Relaxed structures: Ibam Na3AgO2(001) on I-4 Cu2ZnSnS4(100)

1 cell of Na3AgO2(001) on 1 of Cu2ZnSnS4(100), with [100] along [010]; the film is strained by +0.0% and −0.1% in the plane and +0.1% along its normal. The learned potential PET-MAD placed the film on the substrate, for up to three pairs of terminations. DFT then relaxed up to 6 Å on each side of the interface, with the rest of the substrate held and the rest of the film rigid, and the same atoms of each slab alone.

The interface (16 Ag, 18 Cu, 48 Na, 32 O, 36 S, 9 Sn and 9 Zn atoms), relaxed in r2SCAN+rVV10:
168
Lattice="5.3958 0 0 0 10.7689 0 0 0 64" pbc="T T F"
S 1.843 4.797 7.572
S 3.369 6.274 7.676
Sn 2.123 8.341 8.787
Zn 5.387 5.524 8.962
Cu 2.264 3.329 9.162
Cu 0.347 10.395 9.552
S 1.499 1.409 10.095
S 4.068 4.079 10.248
S 4.008 9.297 10.26
S 1.252 6.74 10.471
Sn 0.036 2.68 11.65
Cu 2.706 5.37 11.566
Zn 2.773 10.751 11.558
Cu 5.345 8.118 11.713
S 4.066 6.667 12.917
S 1.294 9.521 12.928
S 4.011 1.289 13.043
S 1.458 4.083 13.026
Cu 0 0 14.323
Cu 2.698 2.692 14.323
Zn 0 5.385 14.323
Sn 2.698 8.077 14.323
S 1.393 1.3 15.593
S 3.968 4.085 15.628
S 4.125 9.469 15.716
S 1.305 6.684 15.75
Zn 2.698 0 17.021
Sn 0 2.692 17.021
Cu 2.698 5.385 17.021
Cu 0 8.077 17.021
S 4.091 6.684 18.291
S 1.27 9.469 18.326
S 4.003 1.3 18.448
S 1.428 4.085 18.413
Cu 0 0 19.718
Cu 2.698 2.692 19.718
Zn 0 5.385 19.718
Sn 2.698 8.077 19.718
S 1.393 1.3 20.989
S 3.968 4.085 21.024
S 1.305 6.684 21.146
S 4.125 9.469 21.111
Zn 2.698 0 22.416
Sn 0 2.692 22.416
Cu 2.698 5.385 22.416
Cu 0 8.077 22.416
S 4.091 6.684 23.687
S 1.27 9.469 23.721
S 4.003 1.3 23.844
S 1.428 4.085 23.809
Cu 0 0 25.114
Cu 2.698 2.692 25.114
Zn 0 5.385 25.114
Sn 2.698 8.077 25.114
S 1.358 1.333 26.363
S 3.987 4.064 26.418
S 1.303 6.69 26.531
S 4.114 9.485 26.498
Zn 2.617 0.015 27.787
Cu 2.726 5.413 27.798
Cu 5.368 8.063 27.835
Sn 0.02 2.705 27.883
S 4.086 6.682 29.064
S 1.314 9.415 29.071
S 1.479 4.145 29.193
S 3.908 1.319 29.274
Cu 4.848 10.199 29.938
Cu 3.139 3.23 30.314
Zn 0.082 5.55 30.601
Sn 3.052 8.387 30.623
S 1.402 7.014 31.81
S 4.429 3.99 31.861
Na 2.887 5.49 33.511
Na 0.495 2.508 33.58
Na 5.356 8.569 33.567
Ag 2.916 0.156 34.82
Ag 0.188 5.537 34.891
O 4.178 6.981 34.925
O 4.383 1.533 34.998
O 1.612 4.109 34.968
O 1.444 9.549 34.974
Na 2.882 2.748 36.168
Na 2.935 8.341 36.161
Na 0.221 0.156 36.261
Na 2.902 5.548 36.329
Na 0.251 8.137 36.339
Na 0.165 2.946 36.358
Ag 2.914 0.161 37.736
Ag 0.211 5.548 37.745
O 1.436 1.622 37.785
O 4.118 4.104 37.789
O 1.698 6.993 37.784
O 4.388 9.465 37.777
Na 0.212 0.162 39.197
Na 2.909 2.749 39.197
Na 0.212 2.961 39.197
Na 2.91 5.547 39.196
Na 0.212 8.133 39.197
Na 2.91 8.346 39.197
Ag 2.909 0.161 40.658
O 4.397 1.618 40.655
O 1.703 4.093 40.658
Ag 0.211 5.547 40.656
O 4.119 7.005 40.657
O 1.421 9.473 40.656
Na 0.212 0.163 42.116
Na 2.91 2.748 42.116
Na 0.212 2.961 42.116
Na 2.91 5.547 42.117
Na 0.211 8.133 42.117
Na 2.91 8.345 42.117
Ag 2.909 0.163 43.576
O 1.421 1.62 43.577
O 4.119 4.089 43.576
Ag 0.211 5.545 43.577
O 1.699 7.002 43.575
O 4.401 9.477 43.578
Na 0.212 0.162 45.037
Na 2.909 2.749 45.037
Na 0.212 2.961 45.037
Na 2.91 5.547 45.036
Na 0.212 8.133 45.036
Na 2.91 8.346 45.036
Ag 2.909 0.161 46.497
O 4.397 1.618 46.495
O 1.703 4.093 46.498
Ag 0.211 5.547 46.495
O 4.119 7.005 46.497
O 1.421 9.473 46.496
Na 0.212 0.163 47.956
Na 2.91 2.748 47.956
Na 0.212 2.961 47.956
Na 2.91 5.547 47.957
Na 0.211 8.133 47.956
Na 2.91 8.345 47.957
Ag 2.909 0.163 49.415
O 1.421 1.62 49.417
O 4.119 4.089 49.416
Ag 0.211 5.545 49.417
O 1.699 7.002 49.415
O 4.401 9.477 49.417
Na 0.212 0.162 50.876
Na 2.909 2.749 50.876
Na 0.212 2.961 50.876
Na 2.91 5.547 50.876
Na 0.212 8.133 50.876
Na 2.91 8.346 50.876
Ag 2.91 0.16 52.315
O 4.407 1.605 52.317
O 1.69 4.073 52.338
Ag 0.212 5.546 52.348
O 4.13 7.019 52.337
O 1.411 9.485 52.316
Na 0.214 0.161 53.699
Na 2.97 2.735 53.705
Na 2.853 8.355 53.705
Na 2.909 5.544 53.806
Na 0.229 2.965 53.89
Na 0.197 8.126 53.888
O 4.13 4.131 55.143
O 1.69 6.959 55.144
O 1.467 1.595 55.229
O 4.354 9.491 55.231
Ag 2.913 0.16 55.277
Ag 0.215 5.544 55.32
Na 2.411 3.401 56.311
Na 3.425 7.669 56.306
Na 0.22 0.149 56.447

The strained slab of Ibam Na3AgO2(001) alone (16 Ag, 48 Na and 32 O atoms), relaxed in r2SCAN+rVV10:
96
Lattice="5.3958 0 0 0 10.7689 0 0 0 35.84" pbc="T T F"
Na 2.916 5.546 6.507
Na 0.742 2.272 6.649
Na 5.088 8.826 6.645
Ag 2.912 0.17 7.604
Ag 0.215 5.553 7.637
O 1.647 4.112 7.688
O 4.176 6.992 7.686
O 4.386 1.579 7.772
O 1.436 9.531 7.772
Na 2.896 2.742 9.049
Na 2.926 8.366 9.046
Na 0.213 0.17 9.129
Na 0.152 2.988 9.227
Na 2.911 5.555 9.247
Na 0.273 8.122 9.228
Ag 2.91 0.171 10.593
O 1.431 1.65 10.6
O 4.107 4.113 10.62
Ag 0.213 5.555 10.629
O 1.713 6.998 10.619
O 4.389 9.46 10.599
Na 0.212 0.172 12.075
Na 2.909 2.758 12.075
Na 0.212 2.97 12.075
Na 2.91 5.557 12.075
Na 0.212 8.142 12.075
Na 2.91 8.355 12.075
Ag 2.909 0.17 13.536
O 4.397 1.627 13.533
O 1.703 4.102 13.536
Ag 0.211 5.557 13.534
O 4.119 7.014 13.535
O 1.421 9.482 13.534
Na 0.212 0.172 14.994
Na 2.91 2.757 14.995
Na 0.212 2.97 14.994
Na 2.91 5.556 14.995
Na 0.211 8.142 14.995
Na 2.91 8.355 14.995
Ag 2.909 0.172 16.454
O 1.421 1.629 16.455
O 4.119 4.098 16.454
Ag 0.211 5.555 16.455
O 1.699 7.011 16.453
O 4.401 9.487 16.456
Na 0.212 0.172 17.915
Na 2.909 2.758 17.915
Na 0.212 2.97 17.915
Na 2.91 5.557 17.914
Na 0.212 8.142 17.914
Na 2.91 8.355 17.914
Ag 2.909 0.17 19.375
O 4.397 1.627 19.373
O 1.703 4.102 19.376
Ag 0.211 5.557 19.373
O 4.119 7.014 19.375
O 1.421 9.482 19.374
Na 0.212 0.172 20.834
Na 2.91 2.757 20.834
Na 0.212 2.97 20.834
Na 2.91 5.556 20.835
Na 0.211 8.142 20.834
Na 2.91 8.355 20.835
Ag 2.909 0.172 22.293
O 1.421 1.629 22.295
O 4.119 4.098 22.294
Ag 0.211 5.555 22.295
O 1.699 7.011 22.293
O 4.401 9.487 22.296
Na 0.212 0.172 23.755
Na 2.909 2.758 23.754
Na 0.212 2.97 23.754
Na 2.91 5.557 23.754
Na 0.212 8.142 23.754
Na 2.91 8.355 23.754
Ag 2.91 0.17 25.193
O 4.407 1.614 25.195
O 1.69 4.082 25.216
Ag 0.212 5.556 25.226
O 4.13 7.029 25.215
O 1.411 9.495 25.195
Na 0.214 0.17 26.577
Na 2.97 2.744 26.583
Na 2.853 8.364 26.583
Na 2.909 5.554 26.684
Na 0.229 2.975 26.768
Na 0.197 8.135 26.766
O 4.13 4.141 28.021
O 1.69 6.969 28.022
O 1.467 1.605 28.107
O 4.354 9.5 28.109
Ag 2.913 0.17 28.155
Ag 0.215 5.553 28.198
Na 2.411 3.411 29.189
Na 3.425 7.678 29.184
Na 0.22 0.158 29.325

The interface (16 Ag, 18 Cu, 48 Na, 32 O, 36 S, 9 Sn and 9 Zn atoms), relaxed in r2SCAN+rVV10:
168
Lattice="5.3958 0 0 0 10.7689 0 0 0 64" pbc="T T F"
S 3.938 6.584 7.317
S 1.429 9.623 7.253
Sn 2.661 8.156 8.566
Zn 5.148 5.97 9.017
Cu 0.255 10.191 8.959
Cu 2.686 2.675 9.785
S 1.24 1.166 10.111
S 4.138 4.163 10.163
S 4.058 9.38 10.241
S 1.423 6.748 10.261
Cu 2.729 5.372 11.538
Cu 0.019 8.05 11.522
Zn 2.709 10.719 11.535
Sn 0.029 2.676 11.626
S 4.102 6.687 12.838
S 1.262 9.462 12.876
S 3.975 1.28 13
S 1.463 4.11 12.972
Cu 0 0 14.264
Cu 2.698 2.692 14.264
Zn 0 5.385 14.264
Sn 2.698 8.077 14.264
S 1.393 1.3 15.534
S 3.968 4.085 15.569
S 1.305 6.684 15.691
S 4.125 9.469 15.657
Zn 2.698 0 16.962
Sn 0 2.692 16.962
Cu 2.698 5.385 16.962
Cu 0 8.077 16.962
S 4.091 6.684 18.232
S 1.27 9.469 18.267
S 4.003 1.3 18.389
S 1.428 4.085 18.355
Cu 0 0 19.66
Cu 2.698 2.692 19.66
Zn 0 5.385 19.66
Sn 2.698 8.077 19.66
S 1.393 1.3 20.93
S 3.968 4.085 20.965
S 1.305 6.684 21.087
S 4.125 9.469 21.052
Zn 2.698 0 22.358
Sn 0 2.692 22.358
Cu 2.698 5.385 22.358
Cu 0 8.077 22.358
S 4.091 6.684 23.628
S 1.27 9.469 23.663
S 4.003 1.3 23.785
S 1.428 4.085 23.75
Cu 0 0 25.055
Cu 2.698 2.692 25.055
Zn 0 5.385 25.055
Sn 2.698 8.077 25.055
S 1.468 1.235 26.303
S 3.89 4.157 26.331
S 1.279 6.7 26.5
S 4.146 9.451 26.465
Sn 5.341 2.648 27.642
Cu 2.642 5.37 27.785
Cu 5.368 8.05 27.82
Zn 2.705 10.72 27.792
S 3.977 6.736 29.088
S 1.33 9.381 29.115
S 1.268 4.148 29.174
S 4.117 1.16 29.263
Cu 2.706 2.682 29.633
Zn 0.279 5.896 30.265
Cu 5.143 10.239 30.356
Sn 2.759 8.172 30.724
S 1.437 6.612 32.005
S 3.955 9.677 32.097
Na 2.223 0.334 33.949
Na 5.282 8.029 33.918
Na 2.901 4.957 33.967
Ag 5.246 2.666 35.081
O 3.78 1.262 35.247
O 1.319 4.068 35.244
O 3.992 6.598 35.195
Ag 2.568 8.042 35.167
O 1.138 9.478 35.216
Na 5.278 0.08 36.471
Na 2.546 2.662 36.541
Na 5.226 5.24 36.484
Na 2.503 5.466 36.668
Na 5.254 8.046 36.674
Na 2.604 10.631 36.671
Ag 5.245 2.659 38.041
O 1.329 1.197 38.076
O 3.768 4.125 38.076
O 1.057 6.596 38.096
Ag 2.551 8.045 38.08
O 4.045 9.493 38.094
Na 5.247 0.074 39.515
Na 2.549 2.66 39.516
Na 5.246 5.246 39.516
Na 2.549 5.458 39.516
Na 5.247 8.045 39.515
Na 2.549 10.63 39.515
O 3.758 1.202 40.975
Ag 5.246 2.658 40.976
O 1.338 4.115 40.974
O 4.04 6.59 40.977
Ag 2.548 8.045 40.974
O 1.06 9.502 40.976
Na 5.247 0.074 42.436
Na 2.549 2.66 42.435
Na 5.247 5.246 42.435
Na 2.549 5.459 42.435
Na 5.247 8.044 42.436
Na 2.548 10.631 42.435
O 1.342 1.206 43.897
Ag 5.246 2.661 43.894
O 3.758 4.118 43.896
O 1.06 6.586 43.895
Ag 2.549 8.043 43.896
O 4.036 9.5 43.894
Na 5.247 0.074 45.355
Na 2.549 2.66 45.355
Na 5.246 5.246 45.355
Na 2.549 5.458 45.355
Na 5.247 8.045 45.355
Na 2.549 10.63 45.355
O 3.758 1.202 46.814
Ag 5.246 2.658 46.816
O 1.338 4.115 46.813
O 4.04 6.59 46.816
Ag 2.548 8.045 46.814
O 1.06 9.502 46.816
Na 5.247 0.074 48.275
Na 2.549 2.66 48.274
Na 5.247 5.246 48.275
Na 2.549 5.459 48.274
Na 5.247 8.044 48.275
Na 2.548 10.631 48.275
O 1.342 1.206 49.736
Ag 5.246 2.661 49.734
O 3.758 4.118 49.735
O 1.06 6.586 49.734
Ag 2.549 8.043 49.736
O 4.036 9.5 49.733
Na 5.247 0.074 51.194
Na 2.549 2.66 51.195
Na 5.246 5.246 51.195
Na 2.549 5.458 51.195
Na 5.247 8.045 51.194
Na 2.549 10.63 51.194
O 3.748 1.214 52.635
Ag 5.247 2.658 52.633
O 1.348 4.102 52.635
O 4.027 6.571 52.657
Ag 2.549 8.044 52.667
O 1.071 9.517 52.655
Na 5.19 0.084 54.023
Na 2.551 2.659 54.018
Na 5.307 5.232 54.024
Na 5.246 8.042 54.125
Na 2.566 5.463 54.208
Na 2.534 10.623 54.206
O 1.295 1.22 55.549
O 3.804 4.093 55.547
O 1.071 6.629 55.462
O 4.027 9.457 55.463
Ag 5.25 2.658 55.596
Ag 2.552 8.042 55.638
Na 4.747 5.899 56.63
Na 0.366 10.166 56.624
Na 2.557 2.647 56.766
